Relaxed surfaces of MnAs (P63/mmc)

Miller indices refer to the conventional cell with roughly a = 3.8 Å, c = 5.8 Å. A slab's termination, or an adsorbate's site, needn't be the most stable one. Unless it was free, the lattice is the bulk crystal's, which may come from another functional.

A (10-10) slab with H added as an adsorbate (12 As, 1 H and 12 Mn atoms, net moment 39.4 μB), relaxed in RPBE with the first 14 atoms held:
25
Lattice="3.7494 5.5842 0 -3.7494 5.5842 0 0 0 22.9388" pbc="T T F"
As 0 4.188 5.861
As 0 9.772 5.861
Mn -1.875 2.844 6.977
Mn 1.875 2.844 6.977
Mn -1.875 5.532 6.977
Mn 1.875 5.532 6.977
As 0 1.396 7.961
As 0 6.98 7.961
As -1.875 4.188 9.137
As 1.875 4.188 9.137
Mn 0 0 10.219
Mn 0 2.792 10.219
Mn 0 5.584 10.219
Mn 0 8.376 10.219
As -1.875 6.953 11.268
As 1.875 7.008 11.268
As 0.033 4.188 12.413
As -0.033 9.772 12.413
Mn 1.875 5.656 13.414
Mn -1.875 8.305 13.414
Mn -1.875 2.813 13.484
Mn -1.875 5.563 13.484
As 0 1.396 14.533
As 0 6.98 14.533
H -1.875 4.188 14.577

A (10-10) slab (12 As and 12 Mn atoms, net moment 39.9 μB), relaxed in RPBE with the first 14 atoms held:
24
Lattice="3.7494 5.5842 0 -3.7494 5.5842 0 0 0 22.9388" pbc="T T F"
As 0 4.188 5.861
As 0 9.772 5.861
Mn -1.875 2.844 6.977
Mn 1.875 2.844 6.977
Mn -1.875 5.532 6.977
Mn 1.875 5.532 6.977
As 0 1.396 7.961
As 0 6.98 7.961
As -1.875 4.188 9.137
As 1.875 4.188 9.137
Mn 0 0 10.219
Mn 0 2.792 10.219
Mn 0 5.584 10.219
Mn 0 8.376 10.219
As -1.875 6.978 11.226
As 1.875 6.982 11.226
As -0.002 4.188 12.448
As 0.002 9.772 12.448
Mn -1.875 5.642 13.409
Mn 1.875 5.645 13.397
Mn -1.875 8.315 13.397
Mn 1.875 8.319 13.409
As 0 1.396 14.528
As 0 6.98 14.528
